Relaxed structures: Ta2SnSe4

One point defect at a time was put into Ta2SnSe4: Se vacancy (3-fold site); Ta-on-Se antisite (3-fold site). The perfect cell has 35 atoms. Its lattice was held, and the atoms relaxed.

Ta2SnSe4 (Cm), relaxed in r2SCAN:
{"group": "Cm", "cell": {"a": 6.978, "b": 16.004, "c": 3.454, "beta": 119.67}, "sites": [["Se", "4b", 0.2643, 0.3534, 0.2643], ["Se", "4b", 0.2726, 0.1468, 0.2727], ["Sn", "2a", 0.0062, 0, 0.006], ["Ta", "4b", 0.4362, 0.2506, 0.9362]]}

Ta2SnSe4 (Cm), relaxed in PBEsol:
{"group": "Cm", "cell": {"a": 6.873, "b": 15.706, "c": 3.414, "beta": 119.78}, "sites": [["Se", "4b", 0.267, 0.3565, 0.2671], ["Se", "4b", 0.2767, 0.1442, 0.2768], ["Sn", "2a", 0.486, 0.5, 0.9856], ["Ta", "4b", 0.4395, 0.2507, 0.9395]]}

A neutral Se vacancy (3-fold site) in Ta2SnSe4 (Cm), 35-atom cell, relaxed in r2SCAN:
34
Lattice="-6.9074 0 -6.0635 5.1805 -8.0022 -3.0318 -5.1805 -8.0022 3.0318" pbc="T T T"
Ta -3.486 -11.943 -6.472
Ta -3.517 -3.935 -6.435
Se -6.93 -13.524 -4.397
Se -6.955 -10.268 -4.411
Se -3.526 -10.28 -4.433
Se 0.072 -10.271 -4.412
Se -6.929 -5.606 -4.429
Se -3.481 -5.597 -4.405
Se -0.064 -5.603 -4.371
Se -6.92 -2.343 -4.418
Se -3.498 -13.476 -4.312
Se -3.493 -2.385 -4.319
Sn -1.775 -8.331 -3.368
Ta -5.252 -11.895 -3.29
Ta -1.731 -11.877 -3.346
Ta -5.213 -3.981 -3.308
Ta -1.778 -4.031 -3.223
Sn -11.721 -7.933 -3.062
Sn -5.752 -7.933 -3.097
Sn -8.71 -7.92 -2.501
Se 1.77 -10.274 -1.456
Sn -1.929 -1.607 -1.475
Se 1.674 -5.605 -1.354
Se -1.767 -13.502 -1.341
Se -1.783 -10.22 -1.29
Se -1.769 -5.778 -1.346
Se -5.247 -5.616 -1.281
Se -5.3 -10.26 -1.234
Ta 0.017 -11.879 -0.386
Ta -3.396 -4.035 -0.386
Ta -0.133 -4.014 -0.419
Ta -3.561 -11.931 -0.32
Se -3.504 -5.611 1.643
Se -3.564 -10.31 1.676

A neutral Se vacancy (3-fold site) in Ta2SnSe4 (Cm), 35-atom cell, relaxed in PBEsol:
34
Lattice="-6.8275 0 -5.9649 5.1207 -7.8531 -2.9825 -5.1207 -7.8531 2.9825" pbc="T T T"
Ta -3.462 -11.736 -6.349
Ta -3.479 -3.854 -6.298
Se -6.851 -5.551 -4.363
Se -6.861 -13.305 -4.313
Se -3.462 -10.064 -4.346
Se 0.02 -10.062 -4.333
Se -6.883 -10.047 -4.349
Se -3.441 -5.551 -4.331
Se -0.046 -5.545 -4.294
Se -6.848 -2.274 -4.324
Se -3.467 -13.291 -4.237
Se -3.453 -2.275 -4.212
Ta -1.723 -11.682 -3.277
Sn -1.779 -7.844 -3.294
Ta -5.147 -3.919 -3.258
Ta -5.193 -11.676 -3.244
Ta -1.756 -3.954 -3.178
Sn -5.484 -7.853 -3.056
Sn -11.686 -7.794 -3.018
Sn -8.58 -7.776 -2.701
Se 1.753 -10.045 -1.435
Sn -2.03 -1.516 -1.404
Se -1.742 -13.333 -1.308
Se -1.758 -10.011 -1.292
Se -1.738 -5.696 -1.291
Se -5.195 -5.573 -1.263
Se 1.67 -5.554 -1.32
Se -5.227 -10.046 -1.181
Ta 0.014 -11.672 -0.391
Ta -3.396 -3.968 -0.388
Ta -0.088 -3.931 -0.395
Ta -3.487 -11.723 -0.308
Se -3.504 -10.076 1.643
Se -3.465 -5.556 1.606

A neutral Ta-on-Se antisite (3-fold site) in Ta2SnSe4 (Cm), 35-atom cell, relaxed in r2SCAN:
35
Lattice="-6.9074 0 -6.0635 5.1805 -8.0022 -3.0318 -5.1805 -8.0022 3.0318" pbc="T T T"
Ta -3.492 -11.998 -6.399
Ta -3.541 -4.009 -6.395
Se -0.079 -10.418 -4.51
Se -3.517 -5.737 -4.45
Se -6.97 -2.404 -4.476
Se -6.951 -13.603 -4.363
Se -6.997 -10.31 -4.394
Se -3.527 -10.303 -4.399
Se -7.012 -5.727 -4.391
Se -0.021 -5.587 -4.4
Se -3.547 -13.59 -4.318
Se -3.515 -2.391 -4.307
Ta -5.267 -11.933 -3.352
Sn 1.924 -8.702 -3.449
Ta -5.231 -4.072 -3.436
Ta -1.814 -11.962 -3.348
Sn -1.141 -7.959 -3.28
Ta -1.837 -4.078 -3.297
Sn -5.577 -7.845 -3.184
Sn -11.671 -7.839 -3.071
Sn -8.682 -7.993 -2.632
Ta -0.936 -2.066 -1.698
Se 1.739 -5.705 -1.451
Se -1.776 -13.621 -1.383
Se 1.703 -10.379 -1.365
Se -1.762 -10.26 -1.368
Se -1.748 -5.819 -1.365
Se -5.223 -5.631 -1.316
Se -5.284 -10.221 -1.207
Ta -3.35 -3.965 -0.508
Ta -3.464 -11.969 -0.366
Ta -0.091 -11.952 -0.355
Ta -0.025 -4.151 -0.4
Se -3.496 -10.301 1.62
Se -3.519 -5.578 1.584

A neutral Ta-on-Se antisite (3-fold site) in Ta2SnSe4 (Cm), 35-atom cell, relaxed in PBEsol:
35
Lattice="-6.8275 0 -5.9649 5.1207 -7.8531 -2.9825 -5.1207 -7.8531 2.9825" pbc="T T T"
Ta -3.449 -11.778 -6.296
Ta -3.5 -3.916 -6.275
Se -0.066 -10.172 -4.43
Se -3.472 -5.687 -4.385
Se -6.879 -2.333 -4.389
Se -6.873 -13.365 -4.264
Se -6.916 -10.072 -4.324
Se -3.472 -10.063 -4.327
Se -6.919 -5.664 -4.32
Se 0.001 -5.559 -4.348
Se -3.495 -13.37 -4.24
Se -3.457 -2.291 -4.203
Sn 1.915 -8.408 -3.377
Ta -5.16 -3.999 -3.369
Ta -5.199 -11.702 -3.277
Ta -1.772 -11.735 -3.283
Ta -1.795 -4.029 -3.281
Sn -1.343 -7.841 -3.235
Sn -5.347 -7.735 -3.174
Sn -11.673 -7.725 -2.972
Sn -8.627 -7.828 -2.784
Ta -0.953 -2.017 -1.694
Se -1.751 -13.42 -1.36
Se 1.733 -5.652 -1.415
Se 1.684 -10.135 -1.325
Se -1.744 -10.042 -1.315
Se -1.743 -5.73 -1.324
Se -5.137 -5.554 -1.272
Se -5.204 -10.007 -1.201
Ta -3.312 -3.854 -0.476
Ta -3.436 -11.765 -0.352
Ta -0.007 -4.078 -0.387
Ta -0.071 -11.742 -0.348
Se -3.459 -10.072 1.592
Se -3.465 -5.515 1.551
